Relaxed surfaces of Y7Te6Bi3 (P-31m)

Miller indices refer to the conventional cell with roughly a = 7.5 Å, c = 10.8 Å. A slab's termination, or an adsorbate's site, needn't be the most stable one. Unless it was free, the lattice is the bulk crystal's, which may come from another functional.

A (2-1-12) slab (12 Bi, 24 Te and 28 Y atoms), relaxed in r2SCAN+rVV10:
64
Lattice="13.158 0 0 0 13.1131 0 0 0 24.6819" pbc="T T F"
Te 2.117 10.88 7.377
Te 11.041 10.88 7.377
Bi 6.579 6.613 7.516
Te 2.122 2.178 7.618
Te 11.036 2.178 7.618
Te 6.579 2.298 7.575
Bi 2.2 6.572 7.565
Bi 10.958 6.572 7.565
Te 6.579 10.869 7.693
Y 4.417 4.384 7.81
Y 8.741 4.384 7.81
Y 0 4.399 7.888
Y 0 8.796 7.898
Y 4.35 8.846 7.872
Y 8.808 8.846 7.872
Y 0 12.939 7.863
Y 6.579 2.077 10.589
Y 2.207 2.09 10.706
Y 10.951 2.09 10.706
Y 6.579 6.623 10.75
Y 6.579 10.934 10.688
Bi 4.388 4.356 10.848
Bi 8.77 4.356 10.848
Y 2.184 6.605 10.814
Y 10.974 6.605 10.814
Te 0 13.052 10.821
Te 4.379 13.052 10.78
Te 8.779 13.052 10.78
Bi 0 4.334 10.911
Te 0 8.759 10.893
Te 4.384 8.765 10.864
Te 8.774 8.765 10.864
Bi 2.191 2.156 13.834
Bi 6.579 2.177 13.771
Bi 10.967 2.156 13.834
Te 2.195 10.859 13.818
Te 6.579 10.866 13.789
Te 10.963 10.859 13.818
Te 2.2 6.573 13.902
Te 6.579 6.573 13.861
Te 10.958 6.573 13.902
Y 0 13.002 13.932
Y 4.395 13.02 13.868
Y 8.763 13.02 13.868
Y 4.372 4.421 13.976
Y 8.786 4.421 13.976
Y 0 8.691 13.994
Y 0 4.435 14.092
Y 6.579 2.112 16.794
Y 6.579 6.686 16.819
Y 2.229 10.779 16.809
Y 6.579 10.829 16.784
Y 10.929 10.779 16.809
Y 2.162 2.128 16.872
Y 10.996 2.128 16.872
Te 0 8.756 16.989
Te 0 4.213 17.107
Te 4.457 4.334 17.064
Te 8.701 4.334 17.064
Bi 4.379 13.053 17.117
Bi 8.779 13.053 17.117
Bi 0 13.012 17.166
Te 4.462 8.744 17.305
Te 8.696 8.744 17.305

A (10-10) slab (6 Bi, 12 Te and 14 Y atoms), relaxed in r2SCAN+rVV10:
32
Lattice="7.5968 0 0 0 10.6885 0 0 0 26.265" pbc="T T F"
Bi 0 5.344 7.448
Te 2.781 1.878 7.553
Te 4.816 8.811 7.553
Y 5.204 3.53 7.985
Y 2.392 7.158 7.985
Y 3.798 0 9.708
Y 1.304 3.48 9.699
Y 6.293 7.208 9.699
Te 6.397 1.682 9.938
Bi 3.798 5.344 9.947
Te 1.2 9.006 9.938
Te 2.549 1.734 11.957
Bi 0 5.344 11.991
Te 5.048 8.955 11.957
Y 5.092 3.445 12.157
Y 2.504 7.243 12.157
Y 1.294 3.445 14.108
Y 6.303 7.243 14.108
Te 6.347 1.734 14.308
Bi 3.798 5.344 14.274
Te 1.249 8.955 14.308
Te 2.599 1.682 16.327
Bi 0 5.344 16.318
Te 4.998 9.006 16.327
Y 0 0 16.557
Y 5.102 3.48 16.566
Y 2.494 7.208 16.566
Y 1.406 3.53 18.28
Y 6.191 7.158 18.28
Te 6.579 1.878 18.712
Te 1.017 8.811 18.712
Bi 3.798 5.344 18.817

A (0001) slab (6 Bi, 12 Te and 14 Y atoms), relaxed in r2SCAN+rVV10:
32
Lattice="7.5968 0 0 0 13.158 0 0 0 25.9885" pbc="T T F"
Y 0.05 0 8.193
Te 6.265 6.579 9.34
Te 2.613 0 9.396
Te 6.328 2.202 9.361
Te 2.496 4.355 9.372
Te 2.496 8.803 9.372
Te 6.328 10.956 9.361
Y 1.196 6.579 10.967
Y 4.97 4.497 11.062
Y 4.97 8.661 11.062
Y 1.349 2.293 11.189
Y 1.349 10.865 11.189
Y 5.138 0 11.285
Bi 0.097 0 12.989
Bi 3.865 2.196 13.005
Bi 7.53 4.383 12.983
Bi 3.702 6.579 13
Bi 7.53 8.775 12.983
Bi 3.865 10.962 13.005
Y 6.257 6.579 14.703
Y 2.45 4.286 14.799
Y 2.45 8.872 14.799
Y 6.425 2.082 14.926
Y 6.425 11.076 14.926
Y 2.603 0 15.021
Te 5.13 0 16.649
Te 1.302 2.224 16.616
Te 5.067 4.377 16.628
Te 1.185 6.579 16.592
Te 5.067 8.781 16.628
Te 1.302 10.934 16.616
Y 3.749 6.579 17.796

A (2-1-13) slab (24 Bi, 48 Te and 56 Y atoms), relaxed in r2SCAN+rVV10:
128
Lattice="16.9522 0 0 6.7392 24.2533 0 0 0 25.6943" pbc="T T F"
Y 0.435 0.145 8.019
Te 1.23 2.89 8.016
Te 16.567 6.927 7.972
Te 14.851 10.982 7.97
Te 13.136 15.078 7.979
Te 11.424 19.127 8.041
Te 9.696 23.092 8.026
Y 17.514 9.781 8.609
Y 2.321 5.879 8.652
Y 15.778 13.799 8.659
Y 14.107 17.83 8.714
Y 4.078 1.696 8.781
Bi 5.135 4.56 8.842
Bi 3.519 8.656 8.811
Bi 18.717 12.64 8.847
Y 12.572 21.771 8.751
Bi 6.857 0.471 8.871
Bi 17.011 16.681 8.882
Bi 15.396 20.71 8.857
Te 10.724 2.197 9.384
Te 9.059 6.107 9.425
Te 5.643 14.362 9.427
Te 20.966 18.273 9.375
Y 7.949 3.325 9.536
Y 19.792 15.487 9.53
Y 6.303 7.408 9.634
Y 4.578 11.537 9.631
Y 18.168 19.472 9.636
Y 16.44 23.549 9.634
Te 7.28 10.214 9.863
Te 19.169 22.331 9.863
Y 11.643 4.893 10.308
Y 6.558 17.045 10.323
Te 14.589 3.782 10.616
Te 12.885 7.723 10.575
Te 11.218 11.858 10.617
Te 9.442 15.956 10.603
Te 7.814 19.924 10.647
Te 23.11 24.002 10.637
Y 13.948 10.692 10.827
Y 12.276 14.666 10.848
Y 15.715 6.642 10.86
Y 10.651 18.732 10.949
Y 17.438 2.661 11.088
Y 9.012 22.7 11.13
Bi 1.673 5.494 11.596
Bi 16.896 9.498 11.578
Bi 15.162 13.519 11.62
Bi 3.337 1.406 11.684
Bi 13.491 17.545 11.684
Bi 11.834 21.619 11.692
Y 2.878 8.412 11.936
Y 4.563 4.304 12.036
Y 18.064 12.408 11.992
Y 16.377 16.4 12.038
Y 6.276 0.228 12.08
Y 14.724 20.41 12.142
Te 7.377 3.114 12.473
Te 5.61 7.134 12.537
Te 3.909 11.202 12.541
Te 19.228 15.224 12.467
Te 17.534 19.217 12.546
Te 15.799 23.317 12.537
Y 6.735 10.012 12.845
Y 18.589 22.068 12.849
Te 7.79 12.862 13.149
Te 12.975 0.692 13.157
Te 11.208 4.712 13.221
Te 9.525 8.763 13.157
Te 6.096 16.855 13.228
Te 21.415 20.877 13.153
Y 12.308 7.598 13.614
Y 10.6 11.669 13.552
Y 14.022 3.522 13.658
Y 8.947 15.68 13.656
Y 7.26 19.671 13.702
Y 22.446 23.667 13.758
Bi 15.248 6.42 14.011
Bi 13.49 10.46 14.002
Bi 11.833 14.534 14.01
Bi 16.912 2.332 14.098
Bi 10.162 18.56 14.075
Bi 8.428 22.581 14.117
Y 18.099 5.165 14.606
Y 16.312 9.38 14.564
Y 14.673 13.347 14.745
Y 2.869 1.184 14.834
Y 13.048 17.414 14.847
Y 11.376 21.387 14.868
Te 17.51 12.155 15.048
Te 5.7 0.103 15.119
Te 3.996 4.044 15.078
Te 19.166 8.077 15.058
Te 15.882 16.123 15.092
Te 14.106 20.222 15.078
Y 6.942 2.933 15.386
Y 18.766 15.034 15.371
Te 6.154 9.748 15.831
Te 18.044 21.865 15.831
Y 12.281 0.418 16.06
Y 8.884 8.53 16.06
Y 7.156 12.608 16.058
Y 20.746 20.542 16.064
Y 10.635 4.501 16.158
Y 5.532 16.592 16.164
Te 9.526 1.719 16.269
Te 7.861 5.629 16.311
Te 4.358 13.806 16.32
Te 19.68 17.717 16.267
Bi 11.728 7.355 16.823
Bi 9.928 11.37 16.838
Bi 8.313 15.398 16.813
Bi 6.607 19.44 16.848
Bi 13.45 3.266 16.853
Y 14.507 6.13 16.913
Y 12.752 10.308 16.943
Bi 21.805 23.423 16.883
Y 16.264 1.947 17.042
Y 11.217 14.25 16.98
Y 9.546 18.281 17.035
Y 7.81 22.299 17.086
Te 2.017 0.899 17.723
Te 17.354 4.936 17.678
Y 18.15 7.681 17.675
Te 15.628 8.987 17.669
Te 13.9 12.953 17.654
Te 12.188 17.001 17.716
Te 10.473 21.097 17.725

A (2-1-13) slab (12 Bi, 24 Te and 28 Y atoms), relaxed in r2SCAN+rVV10 with the first 28 atoms held:
64
Lattice="13.158 0 0 6.579 15.6235 0 0 0 25.3009" pbc="T T F"
Te 6.579 14.973 10.642
Te 10.975 14.961 10.653
Te 15.341 14.961 10.653
Y 2.192 1.459 11.056
Y 6.579 1.458 11.057
Y 10.966 1.459 11.056
Bi 4.386 3.656 11.548
Bi 8.772 3.656 11.548
Bi 13.158 3.656 11.548
Y 6.579 5.854 12.039
Y 10.966 5.853 12.04
Y 15.35 5.853 12.04
Te 4.396 7.975 12.442
Te 8.762 7.975 12.442
Te 13.158 7.963 12.454
Y 6.579 10.083 12.847
Te 13.158 12.203 13.241
Te 8.762 12.191 13.252
Te 17.554 12.191 13.252
Y 6.579 14.311 13.656
Y 10.966 14.313 13.655
Y 15.35 14.313 13.655
Bi 2.193 0.886 14.146
Bi 6.579 0.886 14.146
Bi 10.965 0.886 14.146
Y 4.387 3.082 14.638
Y 8.771 3.082 14.638
Y 13.158 3.084 14.637
Te 2.191 2.22 7.944
Te 10.967 2.22 7.944
Y 13.158 0.405 7.986
Te 6.579 2.285 8.041
Y 4.504 4.375 8.636
Y 8.654 4.375 8.636
Y 13.158 4.425 8.651
Bi 6.579 6.61 8.739
Bi 10.94 6.501 8.782
Bi 15.376 6.501 8.782
Te 11.053 10.76 9.378
Te 15.263 10.76 9.378
Y 13.158 8.621 9.533
Y 4.361 8.697 9.569
Y 8.797 8.697 9.569
Te 6.579 10.709 9.801
Y 13.158 12.681 10.353
Te 6.579 5.134 14.908
Te 11.017 5.249 15.01
Te 15.299 5.249 15.01
Y 13.158 7.521 15.4
Te 6.579 9.469 15.802
Y 8.783 11.505 16.148
Y 17.533 11.505 16.148
Te 11.03 9.406 16.235
Te 15.286 9.406 16.235
Y 13.158 11.555 16.191
Bi 6.579 13.632 16.846
Bi 10.958 13.654 16.817
Bi 15.358 13.654 16.817
Y 2.176 0.253 17.111
Y 6.579 0.279 17.09
Y 10.982 0.253 17.111
Te 4.362 2.27 17.567
Te 8.796 2.27 17.567
Te 13.158 2.289 17.566

A (3-1-21) slab (15 Bi, 30 Te and 35 Y atoms), relaxed in r2SCAN+rVV10 with the first 37 atoms held:
80
Lattice="13.1131 0 0 2.1106 16.8203 0 0 0 29.4247" pbc="T T F"
Te 11.598 1.294 12.087
Te 3.635 6.94 12.114
Bi 8.667 12.531 12.107
Y 13.851 7.918 12.53
Y 5.682 13.439 12.494
Te 5.826 3.249 12.918
Bi 10.868 8.824 12.915
Te 2.796 14.4 12.912
Y 2.94 4.21 13.336
Y 7.884 9.731 13.3
Bi 13.068 5.117 13.722
Te 4.987 10.709 13.716
Te 10.137 16.355 13.743
Y 5.14 0.502 14.145
Y 10.083 6.025 14.107
Y 2.111 11.674 14.126
Bi 2.156 1.41 14.529
Te 7.197 6.993 14.509
Te 12.347 12.639 14.536
Y 12.284 2.317 14.916
Y 9.45 13.617 14.952
Te 9.398 3.278 15.334
Te 1.425 8.948 15.34
Bi 6.467 14.523 15.337
Y 3.483 15.429 15.722
Y 11.652 9.909 15.758
Bi 8.667 10.816 16.144
Te 13.699 16.407 16.138
Te 3.625 5.233 16.165
Y 8.712 0.552 16.548
Y 5.682 11.724 16.529
Y 13.852 6.201 16.566
Te 2.796 12.692 16.931
Te 5.835 1.517 16.958
Bi 10.868 7.109 16.951
Y 7.883 8.016 17.338
Y 2.939 2.495 17.373
Y 0.906 1.771 7.986
Te 11.389 2.806 8.067
Te 5.569 4.907 8.859
Te 2.562 15.955 8.897
Te 7.824 0.945 9.308
Y 10.706 0.158 9.541
Y 2.801 5.824 9.543
Bi 13.053 6.839 9.501
Te 12.008 14.155 10.036
Y 5.286 2.18 10.22
Y 10.179 7.524 10.317
Bi 2.171 2.996 10.394
Te 7.419 8.629 10.414
Y 12.275 4.061 10.813
Y 9.41 15.317 11.037
Bi 6.428 16.178 11.162
Te 9.366 4.863 11.313
Te 14.445 10.646 11.348
Y 6.516 6.014 11.593
Y 1.389 0.208 11.708
Y 11.704 11.743 11.808
Bi 13.062 3.445 17.747
Te 4.993 8.943 17.701
Te 10.047 14.692 17.798
Y 7.059 15.526 18.116
Y 10.088 4.244 18.267
Te 7.198 5.255 18.565
Te 12.247 10.933 18.593
Y 12.383 0.671 18.717
Bi 4.214 16.536 18.657
Y 9.392 11.916 18.842
Y 4.326 6.231 19.08
Te 1.457 7.402 19.349
Te 9.567 1.458 19.351
Bi 6.451 12.832 19.504
Y 11.613 8.211 19.646
Te 3.397 3.628 20.255
Bi 8.814 9.236 20.29
Y 5.928 9.986 20.31
Y 0.655 4.763 20.369
Y 8.036 6.498 21.126
Bi 10.918 5.454 21.171
Te 5.234 7.418 21.773

A (4-1-31) slab (18 Bi, 36 Te and 42 Y atoms), relaxed in r2SCAN+rVV10 with the first 43 atoms held:
96
Lattice="13.1131 0 0 -2.2904 22.6489 0 0 0 28.7846" pbc="T T F"
Te 11.598 2.364 12.141
Bi 10.868 9.939 12.159
Te 10.137 17.515 12.177
Y 7.884 10.881 12.445
Y 7.251 18.52 12.473
Te 5.826 4.396 12.758
Te 4.987 11.898 12.754
Bi 4.266 19.464 12.759
Y 1.281 20.407 13.046
Y 2.94 5.396 13.071
Y 2.111 12.902 13.059
Bi -0.045 6.34 13.358
Te -0.766 13.905 13.363
Te -1.605 21.407 13.359
Y 10.083 7.283 13.644
Y 9.45 14.922 13.672
Te 7.197 8.289 13.94
Te 8.026 0.791 13.976
Bi 6.467 15.864 13.958
Y 3.483 16.807 14.244
Y 5.14 1.796 14.272
Bi 2.156 2.74 14.557
Te 1.425 10.321 14.557
Te 0.586 17.823 14.553
Y 12.284 3.683 14.845
Y 11.652 11.321 14.87
Y 10.823 18.827 14.857
Te 9.398 4.684 15.157
Bi 8.667 12.265 15.157
Te 7.946 19.83 15.162
Y 5.682 13.208 15.443
Y 5.049 20.847 15.47
Te 2.796 14.214 15.739
Te 3.625 6.716 15.774
Bi 2.066 21.789 15.757
Y 1.372 0.083 16.043
Y 0.739 7.721 16.071
Te 11.589 1.1 16.351
Bi 10.868 8.665 16.356
Te 10.137 16.246 16.356
Y 7.883 9.608 16.643
Y 8.712 2.103 16.656
Y 7.251 17.247 16.668
Y 0.893 2.412 8.013
Te 11.373 3.437 8.004
Te 5.562 5.614 8.564
Bi -0.064 7.597 8.96
Y 2.808 6.617 9.165
Te -1.832 22.534 9.2
Te 7.815 1.694 9.407
Y 10.699 0.94 9.74
Y 10.168 8.355 9.701
Te 7.416 9.453 9.685
Y 5.294 3.037 10.193
Bi 2.176 3.878 10.276
Te 1.196 11.684 10.33
Y 12.277 4.978 10.592
Te 7.634 20.841 10.571
Bi 8.653 13.551 10.822
Y 11.537 12.604 10.903
Te 9.364 5.831 10.997
Y 6.51 7.01 11.159
Y 5.02 22.093 11.413
Bi 4.324 0.346 11.47
Y 5.775 14.375 11.46
Te 3.013 15.429 11.498
Te 3.632 8.025 11.61
Y 0.726 9.084 11.774
Y 1.388 1.244 11.878
Te 5.837 3.259 16.89
Te 4.994 10.574 16.902
Y 1.433 19.127 17.016
Bi 4.298 18.197 17.078
Y 2.924 4.137 17.395
Te -1.38 20.073 17.513
Bi -0.051 5.098 17.557
Te -0.851 12.633 17.569
Y 9.408 13.643 17.712
Y 10.082 5.967 17.97
Y 5.061 0.737 18.2
Te 7.194 7.004 18.175
Bi 6.482 14.661 18.241
Te 5.517 22.303 18.186
Y 4.32 8.045 18.559
Te 1.447 9.218 18.706
Y 12.402 2.437 18.809
Bi 2.167 1.441 18.901
Y 11.603 10.056 18.918
Te 9.613 3.318 19.352
Y 5.936 11.925 19.37
Bi 8.814 11.152 19.459
Y 0.632 6.721 20.02
Te 3.391 5.599 20.069
Y 8.022 8.53 20.58
Bi 10.902 7.483 20.734
Te 5.221 9.529 21.098

A (21-30) slab (15 Bi, 30 Te and 35 Y atoms), relaxed in r2SCAN+rVV10:
80
Lattice="10.6885 0 0 0 20.0992 0 0 0 30.2177" pbc="T T F"
Te 8.635 1.008 7.737
Y 3.268 0.953 8.105
Te 1.7 3.3 8.414
Y 7.141 3.375 8.853
Bi 5.321 5.79 9.102
Te 1.634 19.095 9.316
Y 7.206 19.277 9.681
Y 10.637 1.439 10.127
Te 8.818 8.378 10.116
Bi 5.289 1.448 10.24
Y 3.542 7.926 10.413
Te 1.883 10.338 10.777
Bi 5.407 17.178 10.772
Y 3.465 3.909 10.915
Te 8.97 3.853 11.084
Y 7.188 10.54 11.352
Bi 5.434 12.947 11.602
Y 7.201 6.329 11.681
Y 3.501 19.446 11.848
Te 1.669 6.159 11.86
Te 9.027 19.672 11.947
Te 1.759 1.895 12.538
Y 10.686 8.69 12.487
Y 3.721 15.301 12.605
Bi 5.334 8.585 12.73
Te 8.991 15.347 12.656
Y 7.223 1.919 12.84
Y 3.506 11.114 13.285
Bi 5.341 4.331 13.425
Te 1.801 17.601 13.419
Y 7.225 17.636 13.433
Te 9.043 11.031 13.592
Te 8.952 6.744 14.203
Te 1.817 13.459 14.185
Y 7.236 13.466 14.191
Bi 5.339 20.079 14.317
Y 3.431 6.642 14.377
Y 3.442 2.377 14.992
Te 1.743 9.118 14.999
Y 0 15.792 15.109
Bi 5.344 15.792 15.109
Te 8.946 2.367 15.219
Y 7.247 9.108 15.226
Y 7.257 4.844 15.841
Bi 5.35 11.505 15.901
Te 1.736 4.741 16.015
Y 3.453 18.119 16.027
Te 8.871 18.125 16.033
Te 1.646 0.455 16.626
Bi 5.348 7.155 16.793
Y 3.463 13.949 16.785
Te 8.887 13.983 16.798
Y 7.183 0.371 16.933
Y 3.465 9.566 17.378
Bi 5.355 2.901 17.488
Te 1.697 16.237 17.562
Y 6.967 16.284 17.613
Y 0.002 2.795 17.731
Te 8.929 9.59 17.68
Te 1.661 11.912 18.271
Te 9.02 5.327 18.357
Y 7.188 12.138 18.37
Y 3.487 5.156 18.537
Bi 5.254 18.637 18.616
Y 3.5 0.946 18.866
Te 1.719 7.632 19.134
Y 7.223 7.576 19.302
Te 8.806 1.147 19.441
Bi 5.281 14.407 19.445
Y 7.147 3.559 19.805
Bi 5.399 10.037 19.978
Te 1.871 3.107 20.102
Y 0.051 10.046 20.091
Y 3.483 12.308 20.537
Te 9.054 12.489 20.901
Bi 5.368 5.696 21.115
Y 3.547 8.11 21.365
Te 8.988 8.185 21.804
Y 7.421 10.532 22.113
Te 2.053 10.477 22.48
